Relaxed structures: amorphous In41Ge25Ga19Sn15 oxide

A learned potential made each cell by melting and quenching, and DFT then relaxed it at 0 K.

A cell of the glass, with its volume free (Ga7Ge9In15O63Sn6), relaxed in r2SCAN+rVV10:
100
Lattice="10.986 0 0 0 10.986 0 0 0 10.986" pbc="T T T"
O 9.822 1.448 0.123
O 4.634 7.295 0.101
O 0.657 3.199 0.155
Ge 2.391 3.439 0.161
Ge 6.269 7.951 0.226
Ge 0.612 1.275 0.363
O 2.607 1.711 0.366
O 8.465 3.84 0.355
O 2.001 6.901 0.511
Ge 0.305 7.257 0.484
Ga 3.114 8.306 0.452
O 5.995 4.654 0.822
In 10.241 4.545 0.942
O 3.087 4.596 1.256
O 7.993 10.772 1.526
In 8.561 1.867 1.682
O 5.039 0.211 1.913
O 10.72 6.334 1.946
O 0.644 0.643 2.03
O 6.217 8.117 2.037
O 3.204 8.873 2.227
Ge 6.012 4.158 2.503
O 6.88 2.559 2.553
O 9.851 3.279 2.737
O 0.013 8.805 2.707
O 4.519 3.095 2.912
Sn 5 9.477 2.966
In 9.1 9.714 2.961
Ga 5.461 1.49 3.112
O 1.623 3.068 3.052
O 4.944 5.49 3.237
O 7.437 5.066 3.285
In 1.738 10.042 3.263
Sn 2.981 4.454 3.354
Ga 0.403 7.166 3.638
O 8.22 7.85 3.629
Sn 6.445 6.83 3.71
O 9.224 0.789 3.805
Sn 0.161 1.897 3.751
O 2.051 6.196 3.854
O 3.739 10.513 4.169
O 4.912 7.962 4.344
In 9.147 4.431 4.439
O 6.479 10.224 4.353
O 0.941 0.332 4.727
O 10.076 6.368 4.799
O 5.744 1.677 4.913
O 1.322 8.495 4.931
In 3.105 7.481 5.217
O 10.726 3.219 5.269
O 3.336 4.11 5.348
O 9.336 9.296 5.309
Ge 8.795 7.559 5.401
O 7.119 6.786 5.642
In 8.158 0.18 5.688
Ga 4.535 2.781 5.712
Sn 4.998 10.684 5.747
O 3.63 1.158 6.216
O 8.129 4.123 6.23
In 0.213 9.928 6.24
O 3.975 9.159 6.635
O 9.831 0.477 6.89
Ga 0.44 3.511 6.919
O 6.461 0.201 7.028
O 3.8 6.534 7.006
O 8.976 7.278 7.186
O 4.923 3.35 7.415
O 1.007 5.233 7.352
In 3.123 4.595 7.53
O 1.94 2.68 7.6
O 1.749 10.629 7.593
Ge 2.675 1.101 7.683
Ge 8.615 3.696 7.84
In 7.052 6.448 7.772
O 0.339 8.526 7.922
Ge 4.207 8.026 7.974
O 10.222 3.058 8.217
In 10.614 6.584 8.28
In 5.869 1.744 8.444
O 7.817 2.335 8.538
O 5.848 7.961 8.493
O 8.553 5.204 8.771
O 3.931 0.907 8.881
In 9.61 0.988 8.931
O 2.91 8.138 9.13
O 6 5.188 9.218
Sn 1.347 9.544 9.336
O 8.423 10.413 9.394
O 0.696 0.506 9.731
O 3.058 4.173 9.667
O 10.642 6.053 10.32
O 6.127 1.241 10.481
Ga 7.417 5.058 10.484
In 4.442 5.345 10.646
Ga 7.338 10.762 10.744
O 7.603 6.945 10.813
O 0.086 8.84 10.785
O 5.88 9.59 10.792
O 2.694 10.005 10.84
In 4.261 0.382 10.933

A cell of the glass, with its volume free (Ga7Ge9In15O61Sn5), relaxed in r2SCAN+rVV10:
97
Lattice="10.7543 0 0 0 10.7543 0 0 0 10.7543" pbc="T T T"
In 3.67 3.942 0.104
O 7.266 1.212 0.222
O 3.075 9.47 0.481
O 9.759 4.727 0.557
Ge 9.334 9.004 0.593
O 4.662 0.661 0.736
O 9.444 7.298 0.883
O 3.914 5.82 1.038
In 0.421 3.072 1.11
O 1.422 7.261 1.144
O 5.534 3.568 1.321
Sn 2.742 0.519 1.392
Ga 5.942 1.813 1.373
In 5.573 7.374 1.451
O 6.548 9.201 1.601
O 2.756 2.851 1.743
O 6.936 5.976 2.035
O 9.173 10.079 1.979
Ge 2.724 6.666 2.064
O 0.935 0.961 2.153
In 9.127 5.578 2.297
Ga 6.152 4.509 2.795
O 3.914 7.806 2.758
O 10.705 3.958 2.88
O 6.513 1.208 3.047
Sn 7.387 10.074 3.168
O 3.571 0.778 3.376
Ga 3.309 2.69 3.507
In 10.521 0.215 3.598
O 7.861 4.11 3.571
O 2.456 5.881 3.657
O 8.213 8.206 3.779
O 10.256 6.407 3.911
O 4.947 3.585 4.015
O 5.814 9.458 4.366
O 8.637 0.166 4.452
In 0.839 4.756 4.55
O 5.531 6.49 4.566
Ga 3.701 7.098 4.627
Ge 9.716 7.855 4.704
O 0.189 9.136 4.694
Ga 4.048 10.266 4.697
In 6.021 1.995 4.977
O 2.191 3.029 4.951
Ge 8.475 3.956 5.23
O 10.739 1.457 5.334
O 3.153 8.751 5.27
In 6.849 7.901 5.418
O 2.205 0.211 5.791
O 10.063 4.181 5.781
O 7.825 2.422 5.857
O 4.969 0.544 6
Ge 1.539 1.826 6.186
O 7.503 5.114 6.169
In 5.372 5.171 6.167
O 3.506 6.06 6.209
O 8.839 7.554 6.217
In 9.059 0.766 6.458
Sn 1.427 9.253 6.481
O 1.059 7.328 6.612
O 5.265 3.235 6.772
O 7.631 9.886 6.85
O 5.52 8.304 7.149
Ga 5.87 10.174 7.144
O 1.476 4.408 7.205
O 10.416 9.984 7.427
O 2.92 1.98 7.473
O 0.463 2.024 7.79
Sn 2.22 6.158 7.766
Ge 4.062 3.212 8.031
O 5.932 5.896 8.147
In 8.904 8.639 8.073
In 7.939 5.076 8.242
O 8.739 1.054 8.516
O 2.065 9.689 8.463
Ge 0.635 3.645 8.557
Ge 5.158 7.373 8.646
O 9.939 4.555 8.726
O 3.591 4.768 8.726
O 5.266 10.554 8.793
O 3.402 7.413 8.9
O 8.705 6.832 9.021
In 3.391 0.531 9.105
In 0.066 0.458 9.295
O 0.915 6.762 9.326
O 7.359 3.508 9.406
O 4.435 2.439 9.557
Ge 8.293 2.134 9.835
O 8.281 9.464 9.987
O 1.498 3.772 10.114
Ga 10.058 6.079 10.11
O 5.754 7.977 10.162
Sn 1.85 8.361 10.171
O 1.862 1.056 10.363
O 0.093 9.417 10.455
In 6.289 10.09 10.508
O 9.92 1.972 10.571

A cell of the glass, with its volume free (Ga7Ge9In15O63Sn6), relaxed in r2SCAN+rVV10:
100
Lattice="10.8882 0 0 0 10.8882 0 0 0 10.8882" pbc="T T T"
O 2.209 3.881 0.248
O 2.46 10.811 0.281
O 4.835 2.229 0.383
Ga 0.414 4.132 0.582
In 1.122 9.26 0.566
O 5.06 9.282 0.674
Sn 8.926 2.273 0.823
O 7.243 3.478 0.795
O 0.701 5.991 0.79
O 5.952 6.417 0.774
O 7.038 0.621 0.913
In 2.904 6.018 0.954
O 8.819 6.284 1.129
O 9.941 0.592 1.219
O 7.525 8.936 1.213
O 10.338 8.535 1.707
Ge 10.342 6.791 1.765
O 10.277 3.526 2.023
Ga 6.04 8.017 2.008
In 3.676 10.297 1.981
Sn 5.711 2.324 2.153
In 7.347 5.21 2.24
In 8.524 10.5 2.269
O 2.105 8.902 2.546
O 7.83 1.845 2.767
O 3.662 3.157 2.823
O 2.062 0.668 2.896
O 3.392 6.061 2.873
O 5.013 0.662 3.004
O 5.95 4.002 3.176
O 10.666 6.048 3.32
O 4.913 8.895 3.285
O 6.784 6.91 3.389
Ge 2.588 2.123 3.683
O 8.345 4.292 3.996
Sn 10.365 3.907 4.086
In 3.259 7.739 4.145
O 7.837 9.874 4.051
In 1.191 10.117 4.145
O 1.266 3.126 4.283
Ge 7.909 2.528 4.421
In 4.247 4.652 4.39
In 5.837 10.376 4.592
O 10.515 8.835 4.668
Ge 10.674 6.942 4.873
O 9.543 2.283 4.996
O 6.666 1.523 5.117
O 3.336 1.774 5.249
O 4.566 6.583 5.267
Ga 6.366 6.911 5.255
O 8.95 7.04 5.334
O 1.506 7.066 5.291
O 2.858 9.515 5.257
O 0.816 0.747 5.562
O 10.74 5.166 5.695
Sn 8.686 9.067 5.712
O 5.471 3.872 5.945
O 2.768 4.382 6.015
O 6.659 8.678 6.047
In 5.036 1.916 6.48
O 4.977 10.678 6.527
In 1.799 2.545 6.589
O 9.013 10.84 6.581
O 6.945 6.016 6.764
Ge 10.653 0.368 6.897
Sn 1.617 5.725 6.884
Ga 2.905 10.137 6.964
Ga 6.648 4.257 7.324
In 8.915 6.182 7.446
O 0.817 9.877 7.516
O 9.089 8.367 7.603
O 2.724 0.946 7.706
O 8.591 4.117 7.668
O 2.643 7.197 7.738
O 10.779 1.883 7.807
O 6.457 2.418 7.892
O 0.072 6.573 7.916
In 5.897 9.419 7.967
Ga 10.853 8.399 8.2
O 1.565 4.15 8.312
O 3.705 9.383 8.537
Ga 9.4 2.828 8.67
O 3.952 2.816 8.983
O 5.303 7.468 9.045
O 6.09 4.586 9.228
Ge 3.494 7.631 9.171
O 5.523 0.352 9.517
Ge 2.886 4.084 9.487
O 7.925 6.565 9.456
O 7.31 9.433 9.532
In 3.464 0.793 9.65
O 8.202 1.877 9.769
Sn 6.229 2.53 9.856
O 3.629 5.662 9.864
Ge 6.259 6.201 9.904
O 10.616 8.724 9.989
O 10.153 3.339 10.33
In 8.705 8.137 10.537
O 2.663 7.864 10.732
Ge 6.373 10.229 10.822

A cell of the glass, with its volume free (Ga7Ge10In15O63Sn5), relaxed in r2SCAN+rVV10:
100
Lattice="10.7453 0 0 0 10.7453 0 0 0 10.7453" pbc="T T T"
O 5.549 7.984 0.147
Ga 4.8 4.23 0.192
Sn 9.73 3.164 0.303
O 10.591 4.981 0.311
O 3.21 9.844 0.325
O 6.462 5.181 0.35
Ge 1.709 5.33 0.379
In 7.605 7.986 0.576
O 8.96 1.307 0.737
O 3.004 1.864 0.969
O 3.433 5.15 0.989
Ge 1.319 1.537 1.099
In 1.567 8.767 1.16
O 8.113 9.924 1.349
Ga 4.501 9.054 1.426
O 0.612 10.673 1.459
O 5.207 0.184 1.555
O 8.478 3.958 1.718
O 5.327 3.301 1.812
O 0.197 2.597 2.051
In 9.982 5.901 2.122
Ga 9.604 0.215 2.199
Ga 6.671 4.581 2.204
O 1.389 5.496 2.237
O 7.982 6.733 2.245
O 3.198 7.976 2.19
O 10.492 8.031 2.209
In 4.196 1.857 2.771
O 5.863 8.687 2.836
In 3.502 6.079 2.891
O 5.639 6.02 3.014
In 6.727 10.584 2.993
O 8.388 1.03 3.497
Ge 6.818 7.339 3.517
O 2.293 1.945 3.626
In 8.885 3.085 3.593
In 1.149 3.804 3.795
O 10.024 4.827 3.868
Ge 9.951 8.532 3.852
O 10.369 10.267 3.911
O 7.067 3.94 4.012
O 8.179 8.757 3.969
O 5.439 0.965 4.234
O 2.438 9.653 4.204
O 3.023 4.568 4.336
O 10.518 2.395 4.883
In 1.466 0.602 4.967
O 3.274 6.966 4.973
O 10.728 7.515 4.994
O 6.883 6.922 5.236
Ge 3.231 8.665 5.355
In 9.056 0.505 5.597
In 6.907 4.882 5.809
O 4.897 9.144 5.834
Ge 3.174 5.356 5.938
O 0.669 4.874 6.146
Sn 5.291 0.467 6.16
O 3.23 0.64 6.307
Ga 10.172 6.387 6.321
O 7.202 10.464 6.289
Ga 9.991 3.52 6.379
O 4.905 5.148 6.365
O 0.133 0.181 6.537
O 8.418 2.364 6.461
O 8.853 5.091 6.58
In 6.874 8.417 6.711
O 2.292 8.944 6.949
O 2.934 3.666 6.95
O 5.699 2.151 7.137
O 8.882 8.069 7.163
O 2.49 6.091 7.44
Ge 3.127 10.337 7.777
O 0.173 2.98 7.872
Sn 4.661 3.822 7.946
O 6.703 4.187 7.93
Ga 1.438 4.358 7.924
O 10.732 6.706 8.125
O 4.814 10.517 8.238
Sn 7.484 2.224 8.261
O 6.419 7.194 8.375
In 0.313 0.968 8.476
Sn 1.743 7.589 8.589
O 8.975 0.844 8.788
Ge 9.543 8.096 8.808
O 3.624 8.175 8.927
O 2.265 0.463 8.975
O 0.289 9.047 9.179
In 7.617 5.379 9.345
O 4.58 5.45 9.31
Ge 4.961 7.176 9.377
O 8.538 3.492 9.501
O 4.647 2.834 9.687
O 2.013 4.428 9.651
O 8.246 9.249 9.652
O 6.663 1.023 9.823
O 8.867 6.882 10.025
Ge 8.162 0.179 10.3
In 4.367 0.775 10.284
O 0.531 2.019 10.33
O 1.58 7.068 10.585

A cell of the glass, with its volume free (Ga7Ge9In15O63Sn6), relaxed in r2SCAN+rVV10:
100
Lattice="10.8662 0 0 0 10.8662 0 0 0 10.8662" pbc="T T T"
O 8.055 8.194 0.018
O 3.103 3.279 0.23
In 9.601 2.718 0.259
O 0.498 3.839 0.619
O 5.797 5.385 0.673
Ga 10.387 5.561 0.662
O 3.89 0.46 0.76
O 3.159 5.781 0.903
Ge 2.199 1.075 1.108
O 8.704 6.054 1.347
O 4.876 8.171 1.321
Sn 3.114 9.046 1.51
O 1.519 10.382 1.582
O 10.02 8.802 1.657
O 9.668 1.114 1.816
O 8.392 3.45 1.837
O 6.74 0.533 1.954
In 2.064 4.316 2.082
Sn 4.815 6.411 2.18
Ga 10.617 10.49 2.22
Ga 5.007 0.588 2.308
O 0.451 5.75 2.336
In 8.045 8.045 2.257
O 1.79 2.109 2.418
O 2.218 7.777 2.698
Sn 7.932 1.802 2.819
O 6.658 6.534 2.988
O 3.943 10.16 3.032
O 4.262 4.735 3.145
In 8.444 5.094 3.249
O 4.36 2.014 3.277
Sn 0.367 7.572 3.361
O 9.363 7.125 3.694
O 0.137 9.694 3.865
O 6.777 3.281 3.96
Ge 5.038 3.44 4.1
O 7.309 8.944 4.052
O 1.842 3.995 4.194
O 8.472 0.995 4.508
In 2.459 1.942 4.479
O 9.857 3.958 4.466
O 4.701 7.641 4.503
Ge 0.48 4.691 5.045
Sn 6.57 7.237 5.021
In 4.12 9.539 5.007
O 7.813 5.687 5.118
O 0.503 1.353 5.208
O 0.8 6.459 5.195
O 2.114 8.648 5.418
O 2.822 0.209 5.542
O 4.106 3.136 5.587
In 8.224 10.017 5.57
Sn 0.878 10.302 5.707
In 9.584 2.217 5.82
O 5.848 10.441 6.043
O 10.157 8.85 6.103
O 3.236 5.882 6.433
Ge 2.204 7.247 6.438
O 5.847 6.046 6.613
O 0.702 3.998 6.662
O 7.506 8.279 6.706
O 9.128 0.456 6.972
In 7.642 5.011 6.994
In 2.853 4.043 7.084
Ge 10.184 7.631 7.35
O 8.897 3.415 7.352
O 9.57 6.003 7.44
O 3.604 8.109 7.564
Ge 5.803 0.127 7.684
O 0.974 10.493 7.736
O 1.058 7.512 7.841
O 6.144 1.848 7.863
Ga 4.786 6.658 7.941
Ga 10.328 4.357 8.33
O 2.797 2.642 8.457
Ge 7.427 8.479 8.486
O 4.264 10.822 8.559
In 10.135 0.559 8.741
O 9.24 8.384 8.716
In 2.551 9.617 8.657
O 6.928 10.127 8.752
O 6.877 4.457 8.881
O 6.377 7.191 9.046
O 1.208 4.898 9.074
O 3.904 5.532 9.122
O 10.715 2.554 9.156
Ge 6.933 2.716 9.211
In 3.997 1.62 9.768
O 8.218 1.763 9.882
Ga 1.54 3.163 9.858
O 9.341 4.786 10.021
In 2.102 6.558 10.003
O 1.748 1.204 10.305
O 10.359 10.197 10.346
O 5.556 2.827 10.358
O 2.604 8.574 10.422
In 7.504 5.889 10.473
Ga 4.449 4.523 10.646
O 0.05 7.145 10.573
Ge 9.811 8.58 10.675

A cell of the glass, with its volume free (Ga7Ge9In15O61Sn5), relaxed in r2SCAN+rVV10:
97
Lattice="10.5594 0 0 0 10.5594 0 0 0 10.5594" pbc="T T T"
Ga 8.716 0.105 0.028
In 10.115 3.813 0.105
In 6.21 3.028 0.169
O 4.062 3.896 0.493
O 4.008 6.894 0.649
O 0.427 5.672 0.711
O 10.044 1.051 0.943
O 6.004 8.297 1.028
In 9.928 7.437 1.192
O 3.84 9.734 1.203
O 2.492 1.522 1.329
O 1.529 8.358 1.347
Ge 5.639 10.274 1.32
O 7.462 10.375 1.323
In 1.162 10.428 1.351
O 5.226 1.509 1.582
O 8.072 6.361 1.587
O 8.781 3.399 1.651
Ge 3.241 8.153 1.689
O 6.263 4.082 1.921
O 0.705 3.488 2.117
O 2.61 5.574 2.115
Sn 4.5 4.886 2.371
Ga 7.882 4.764 2.509
Ga 6.747 7.354 2.459
O 9.777 9.046 2.614
Ga 3.709 1.701 2.716
Ge 0.999 5.139 2.651
Sn 9.907 2.135 2.871
O 10.465 6.467 3.099
O 5.814 9.914 3.163
O 0.787 0.818 3.291
O 5.648 6.178 3.34
O 3.543 7.727 3.342
In 8.006 10.049 3.392
O 8.092 1.529 3.541
O 3.697 3.435 3.549
O 7.793 7.904 3.941
O 3.438 0.556 4.157
O 8.209 4.6 4.319
O 1.27 4.741 4.421
Sn 10.153 8.1 4.375
O 1.486 8.916 4.684
O 9.957 2.686 4.944
Sn 5.208 0.121 5.013
Ge 3.041 8.118 4.977
In 7.632 2.669 5.247
Ga 2.718 3.859 5.16
O 9.684 9.935 5.191
In 1.33 0.477 5.254
O 5.608 2.109 5.318
Sn 9.957 4.633 5.457
O 7.056 10.059 5.462
O 4.594 8.796 5.569
In 6.624 7.858 5.681
O 10.053 6.646 5.757
O 2.331 2.241 6.051
O 2.665 6.831 6.068
O 3.795 4.357 6.585
O 6.065 6.225 6.713
Ga 8.568 10.2 6.666
O 8.243 4.028 6.965
O 0.616 4.511 7.037
O 8.212 8.321 6.987
In 4.461 2.47 7.124
O 2.471 9.862 7.092
O 0.239 0.768 7.24
O 7.881 1.467 7.165
O 5.237 0.335 7.367
In 4.122 6.277 7.544
In 0.692 6.587 7.544
In 1.204 2.681 7.858
O 10.552 8.624 7.908
Ge 1.032 9.997 8.108
In 7.361 5.671 8.285
Ge 8.293 2.843 8.402
Ge 6.56 0.724 8.607
O 5.973 2.582 8.587
O 3.167 1.808 8.742
O 2.357 6.426 8.706
O 9.4 6.478 8.69
Ge 8.772 8.204 8.738
O 8.081 10.087 8.672
O 4.549 8.197 8.772
In 3.761 10.118 8.83
O 9.956 2.644 8.936
O 5.381 5.713 9.356
O 7.2 7.518 9.383
O 7.892 4.139 9.651
O 1.723 10.241 9.705
O 1.589 3.652 9.824
O 7.711 1.613 9.856
O 5.527 0.034 9.952
Ge 5.505 7.401 10.033
O 9.473 8.883 10.32
Ga 2.926 2.51 10.449
In 2.487 5.498 10.471
